Relaxed structures: I4/mmm Gd2BiO2(001) on Fm-3m NaCl(100)

1 cell of Gd2BiO2(001) on 1 of NaCl(100), with [100] along [011]; the film is strained by +1.1% and +1.1% in the plane and −0.5% along its normal. The learned potential PET-MAD placed the film on the substrate, for up to three pairs of terminations. DFT then relaxed up to 6 Å on each side of the interface, with the rest of the substrate held and the rest of the film rigid, and the same atoms of each slab alone.

The interface (2 Bi, 7 Cl, 4 Gd, 7 Na and 4 O atoms), relaxed in r2SCAN+rVV10:
24
Lattice="3.9255 0 0 0 3.9255 0 0 0 44.8" pbc="T T F"
Cl 1.966 1.96 7.056
Na 0.003 3.925 7.162
Na 1.974 1.968 9.87
Cl 0.003 3.925 9.901
Na 0 0 12.668
Cl 1.963 1.963 12.668
Cl 0 0 15.444
Na 1.963 1.963 15.444
Na 0 0 18.22
Cl 1.963 1.963 18.22
Cl 3.922 0.002 20.993
Na 1.959 1.965 21
Na 3.917 0.006 23.761
Cl 1.954 1.969 23.828
Gd 1.948 1.975 26.913
O 1.948 0.012 27.917
O 3.911 1.975 27.917
Gd 3.911 0.012 29.133
Bi 1.948 1.976 31.194
Gd 3.9 0.014 33.383
O 1.939 0.013 34.448
O 3.902 1.977 34.447
Gd 1.936 1.976 35.529
Bi 3.904 0.01 37.987

The strained slab of I4/mmm Gd2BiO2(001) alone (2 Bi, 4 Gd and 4 O atoms), relaxed in r2SCAN+rVV10:
10
Lattice="3.9255 0 0 0 3.9255 0 0 0 24" pbc="T T F"
Gd 1.955 1.974 6.484
O 1.955 0.012 7.437
O 3.918 1.974 7.437
Gd 3.918 0.012 8.703
Bi 1.955 1.972 10.688
Gd 3.907 0.011 12.876
O 1.946 0.009 13.941
O 3.909 1.973 13.94
Gd 1.943 1.972 15.022
Bi 3.911 0.007 17.48

The interface (2 Bi, 7 Cl, 4 Gd, 7 Na and 4 O atoms), relaxed in r2SCAN+rVV10:
24
Lattice="3.9255 0 0 0 3.9255 0 0 0 44.8" pbc="T T F"
Cl 1.966 1.96 6.762
Na 0.003 3.925 6.868
Na 1.974 1.968 9.576
Cl 0.003 3.925 9.607
Na 0 0 12.374
Cl 1.963 1.963 12.374
Cl 0 0 15.15
Na 1.963 1.963 15.15
Na 0 0 17.925
Cl 1.963 1.963 17.925
Na 1.961 1.962 20.745
Cl 3.924 3.925 20.713
Na 3.922 3.925 23.463
Cl 1.959 1.962 23.571
Bi 3.889 3.915 26.907
Gd 1.925 1.953 29.427
O 3.887 1.953 30.534
O 1.925 3.915 30.534
Gd 3.887 3.915 31.645
Bi 1.924 1.953 33.817
Gd 3.882 3.918 35.846
O 3.885 1.955 37.066
O 1.923 3.917 37.064
Gd 1.923 1.956 37.985

The strained slab of I4/mmm Gd2BiO2(001) alone (2 Bi, 4 Gd and 4 O atoms), relaxed in r2SCAN+rVV10:
10
Lattice="3.9255 0 0 0 3.9255 0 0 0 24" pbc="T T F"
Bi 3.89 3.912 6.392
Gd 1.926 1.95 8.93
O 3.889 1.95 10.032
O 1.926 3.913 10.032
Gd 3.889 3.913 11.146
Bi 1.927 1.95 13.309
Gd 3.885 3.915 15.338
O 3.888 1.953 16.559
O 1.926 3.914 16.556
Gd 1.925 1.953 17.477
